Relaxed structures from a DFT study of the etch step (*NH)2(*O)Si(OH) + HF(g) → (*NH)2(*O)SiF + H2O(g) (HF replacing OH, with a neighbouring group of the surface as the proton's relay) on amorphous Si2N2O with 1.7 NH2, 3.4 OH and 3.4 NH per nm²

They can include metastable forms, forms that only their symmetry keeps from distorting, and reference structures, such as a clean host or a free molecule. Many lattices were held, and may come from another functional. Learned potentials proposed many of the starting structures, and made any amorphous part.

A slab (1 F, 23 H, 38 N, 17 O and 35 Si atoms), relaxed in r2SCAN+rVV10 with the first 43 atoms held:
114
Lattice="10.922 0 0 0.0679 10.7905 0 0 0 25" pbc="T T F"
H 0.708 9.594 6
H 10.115 7.177 6.79
N 0.896 10.101 6.853
H 7.609 5.787 6.981
H 4.85 7.588 7.139
H 3.106 3.447 7.18
H 0.412 4.178 7.151
H 6.426 8.573 7.28
H 3.903 5.499 7.486
H 7.761 3.693 7.649
O 9.733 1.228 7.785
H 4.053 0.94 7.923
N 7.094 8.241 7.956
Si 10.594 10.637 7.956
N 2.712 3.195 8.079
Si 4.576 6.609 8.206
Si 7.427 6.565 8.23
Si 10.137 7.73 8.165
N 9.49 9.339 8.226
N 7.232 0.273 8.261
Si 1.631 9.395 8.302
H 3.095 9.39 8.338
N 7.762 3.069 8.437
Si 1.142 3.917 8.402
H 6.286 0.528 8.525
Si 8.35 1.501 8.583
N 0.922 7.84 8.628
Si 3.59 1.934 8.909
Si 7.85 9.495 8.861
N 6.018 6.035 9.082
N 8.939 6.819 9.06
N 0.775 10.541 9.269
N 3.588 7.161 9.469
O 0.424 2.97 9.571
N 1.164 5.246 9.554
Si 1.85 6.815 9.665
O 4.874 2.335 9.835
O 2.588 1.441 10.069
Si 8.107 3.356 10.133
N 8.503 1.684 10.305
N 9.365 4.446 10.44
Si 9.002 6.091 10.548
Si 0.161 4.258 10.594
Si 1.457 0.442 10.607
N 7.649 9.657 10.613
Si 6.163 5.465 10.729
N 6.687 3.829 10.955
Si 3.835 7.177 11.186
Si 7.761 0.539 11.254
Si 5.563 2.569 11.292
O 10.34 6.603 11.291
N 2.103 7.255 11.348
O 2.452 10.037 11.267
N 7.523 6.311 11.384
O 4.797 5.894 11.499
N 0.432 1.041 11.889
N 6.264 1.111 11.968
O 4.392 8.378 12.134
Si 1.807 8.783 12.062
N 0.135 9.109 12.069
O 4.582 3.381 12.282
N 0.419 4.017 12.327
Si 7.956 9.213 12.326
Si 10.421 7.644 12.546
N 8.797 10.73 12.531
Si 10.462 10.613 12.679
Si 0.838 2.413 12.873
Si 7.997 6.418 13.027
N 8.825 7.915 12.969
N 2.454 2.236 13.329
N 6.638 9.334 13.431
Si 5.936 0.186 13.463
Si 3.694 3.367 13.607
Si 10.737 5.078 13.698
N 8.982 5.159 13.749
N 0.36 6.747 13.705
N 2.311 8.684 13.713
Si 3.992 8.98 13.653
N 4.32 10.682 13.748
O 3.198 4.814 14.142
O 10.923 2.137 14.283
N 6.859 6.444 14.275
O 10.718 10.46 14.307
Si 3.264 1.13 14.408
O 6.638 1.021 14.688
Si 6.445 8.092 14.712
N 4.386 2.408 14.85
O 6.739 3.729 14.831
Si 1.369 7.69 14.766
N 4.771 8.206 14.943
Si 7.694 5.036 14.959
N 0.595 4.567 15.15
Si 0.351 0.848 15.227
Si 6.011 2.362 15.373
Si 2.216 5.037 15.436
H 4.244 7.459 15.391
N 2.039 0.637 15.501
H 0.343 3.643 15.47
H 10.753 9.079 15.55
N 2.341 6.69 15.779
O 0.508 8.486 15.909
O 7.339 8.49 16.022
H 2.313 10.63 16.095
H 7.719 7.734 16.486
O 10.468 0.92 16.633
N 8.221 5.214 16.564
F 2.722 4.206 16.694
H 9.188 5.472 16.718
H 2.158 6.918 16.751
N 6.235 2.244 17.06
H 7.928 4.5 17.22
H 0.067 1.063 17.425
H 6.615 1.377 17.414
H 5.504 2.588 17.666

A slab (1 F, 23 H, 38 N, 17 O and 35 Si atoms), relaxed in r2SCAN+rVV10 with the first 43 atoms held:
114
Lattice="10.922 0 0 0.0679 10.7905 0 0 0 25" pbc="T T F"
H 0.708 9.594 6
H 10.115 7.177 6.79
N 0.896 10.101 6.853
H 7.609 5.787 6.981
H 4.85 7.588 7.139
H 3.106 3.447 7.18
H 0.412 4.178 7.151
H 6.426 8.573 7.28
H 3.903 5.499 7.486
H 7.761 3.693 7.649
O 9.733 1.228 7.785
H 4.053 0.94 7.923
N 7.094 8.241 7.956
Si 10.594 10.637 7.956
N 2.712 3.195 8.079
Si 4.576 6.609 8.206
Si 7.427 6.565 8.23
Si 10.137 7.73 8.165
N 9.49 9.339 8.226
N 7.232 0.273 8.261
Si 1.631 9.395 8.302
H 3.095 9.39 8.338
N 7.762 3.069 8.437
Si 1.142 3.917 8.402
H 6.286 0.528 8.525
Si 8.35 1.501 8.583
N 0.922 7.84 8.628
Si 3.59 1.934 8.909
Si 7.85 9.495 8.861
N 6.018 6.035 9.082
N 8.939 6.819 9.06
N 0.775 10.541 9.269
N 3.588 7.161 9.469
O 0.424 2.97 9.571
N 1.164 5.246 9.554
Si 1.85 6.815 9.665
O 4.874 2.335 9.835
O 2.588 1.441 10.069
Si 8.107 3.356 10.133
N 8.503 1.684 10.305
N 9.365 4.446 10.44
Si 9.002 6.091 10.548
Si 0.161 4.258 10.594
Si 1.458 0.441 10.606
N 7.649 9.659 10.614
Si 6.163 5.466 10.729
N 6.687 3.829 10.956
Si 3.836 7.179 11.187
Si 7.762 0.54 11.256
Si 5.562 2.57 11.293
O 10.34 6.603 11.289
N 2.104 7.255 11.348
O 2.453 10.036 11.267
N 7.523 6.31 11.388
O 4.799 5.895 11.501
N 0.432 1.042 11.883
N 6.263 1.112 11.972
O 4.39 8.378 12.139
Si 1.807 8.782 12.062
N 0.136 9.107 12.063
O 4.58 3.38 12.284
N 0.422 4.017 12.323
Si 7.958 9.214 12.327
Si 10.424 7.642 12.545
N 8.799 10.731 12.533
Si 10.466 10.612 12.672
Si 0.837 2.413 12.869
Si 8 6.417 13.03
N 8.827 7.916 12.97
N 2.451 2.231 13.332
N 6.638 9.338 13.431
Si 5.93 0.188 13.465
Si 3.692 3.363 13.61
Si 10.742 5.073 13.697
N 8.984 5.154 13.749
N 0.364 6.74 13.698
N 2.308 8.683 13.714
Si 3.988 8.98 13.659
N 4.315 10.683 13.761
O 3.2 4.811 14.143
O 10.906 2.142 14.268
N 6.873 6.451 14.29
O 10.732 10.46 14.297
Si 3.254 1.132 14.424
O 6.637 1.019 14.695
Si 6.448 8.1 14.714
Si 1.367 7.687 14.765
N 4.39 2.405 14.851
O 6.74 3.747 14.89
N 4.774 8.205 14.946
Si 7.712 5.048 14.975
N 0.601 4.565 15.149
Si 0.34 0.862 15.227
Si 6.013 2.363 15.383
Si 2.221 5.038 15.44
H 4.247 7.461 15.399
N 2.02 0.671 15.518
H 0.343 3.653 15.498
H 10.769 9.095 15.514
N 2.342 6.692 15.778
O 0.482 8.471 15.895
O 7.343 8.522 16.019
H 2.297 10.767 16.229
H 7.74 7.775 16.485
H 9.546 0.831 16.637
N 8.279 5.241 16.566
O 10.503 0.94 16.655
F 2.736 4.214 16.696
H 9.246 5.516 16.684
H 2.163 6.923 16.751
N 6.292 2.199 17.061
H 8.027 4.531 17.241
H 6.325 1.252 17.413
H 5.749 2.774 17.691

A slab (1 F, 23 H, 38 N, 17 O and 35 Si atoms), relaxed in r2SCAN+rVV10 with the first 43 atoms held:
114
Lattice="10.922 0 0 0.0679 10.7905 0 0 0 25" pbc="T T F"
H 0.708 9.594 6
H 10.115 7.177 6.79
N 0.896 10.101 6.853
H 7.608 5.787 6.981
H 4.85 7.588 7.139
H 3.106 3.447 7.18
H 0.412 4.178 7.15
H 6.426 8.573 7.28
H 3.903 5.499 7.486
H 7.761 3.693 7.649
O 9.733 1.228 7.785
H 4.053 0.94 7.923
N 7.094 8.241 7.956
Si 10.594 10.637 7.956
N 2.712 3.195 8.079
Si 4.576 6.609 8.206
Si 7.427 6.565 8.23
Si 10.137 7.73 8.165
N 9.49 9.339 8.226
N 7.232 0.273 8.261
Si 1.631 9.395 8.302
H 3.095 9.39 8.338
N 7.762 3.068 8.436
Si 1.142 3.917 8.402
H 6.286 0.528 8.525
Si 8.35 1.5 8.583
N 0.922 7.84 8.628
Si 3.59 1.934 8.909
Si 7.85 9.495 8.861
N 6.018 6.035 9.082
N 8.939 6.819 9.06
N 0.775 10.541 9.269
N 3.588 7.161 9.469
O 0.424 2.97 9.571
N 1.164 5.246 9.554
Si 1.85 6.815 9.665
O 4.874 2.335 9.835
O 2.588 1.441 10.069
Si 8.107 3.356 10.133
N 8.503 1.684 10.304
N 9.365 4.446 10.44
Si 9.002 6.091 10.548
Si 0.161 4.258 10.594
Si 1.458 0.441 10.606
N 7.649 9.659 10.613
Si 6.163 5.466 10.729
N 6.687 3.829 10.956
Si 3.835 7.178 11.187
Si 7.762 0.54 11.256
Si 5.562 2.57 11.293
O 10.34 6.603 11.289
N 2.103 7.255 11.348
O 2.453 10.035 11.265
N 7.524 6.31 11.387
O 4.798 5.895 11.5
N 0.434 1.041 11.884
N 6.264 1.113 11.971
O 4.39 8.377 12.139
Si 1.807 8.782 12.061
N 0.136 9.107 12.065
O 4.581 3.38 12.284
N 0.422 4.017 12.323
Si 7.958 9.214 12.326
Si 10.424 7.642 12.545
N 8.799 10.731 12.533
Si 10.466 10.613 12.674
Si 0.837 2.413 12.869
Si 8 6.418 13.029
N 8.827 7.916 12.97
N 2.451 2.231 13.334
N 6.638 9.338 13.431
Si 5.928 0.187 13.464
Si 3.693 3.362 13.611
Si 10.741 5.072 13.698
N 8.983 5.155 13.749
N 0.363 6.74 13.699
N 2.308 8.683 13.714
Si 3.987 8.978 13.659
N 4.314 10.681 13.76
O 3.201 4.81 14.143
O 10.905 2.142 14.267
N 6.872 6.452 14.289
O 10.729 10.461 14.3
Si 3.254 1.13 14.424
O 6.635 1.017 14.695
Si 6.447 8.101 14.713
Si 1.368 7.685 14.766
N 4.392 2.402 14.85
O 6.74 3.748 14.891
N 4.773 8.204 14.946
Si 7.71 5.05 14.975
N 0.602 4.564 15.149
Si 0.339 0.864 15.228
Si 6.016 2.362 15.383
Si 2.222 5.036 15.44
H 4.246 7.458 15.395
N 2.02 0.669 15.518
H 0.341 3.655 15.504
H 10.767 9.09 15.517
N 2.344 6.691 15.778
O 0.486 8.47 15.897
O 7.345 8.524 16.016
H 2.293 10.76 16.224
H 7.721 7.777 16.498
H 9.548 0.862 16.643
N 8.272 5.244 16.568
O 10.507 0.95 16.658
F 2.737 4.211 16.695
H 9.229 5.55 16.692
H 2.166 6.922 16.751
N 6.31 2.201 17.059
H 8.041 4.523 17.239
H 6.304 1.258 17.423
H 5.803 2.807 17.691
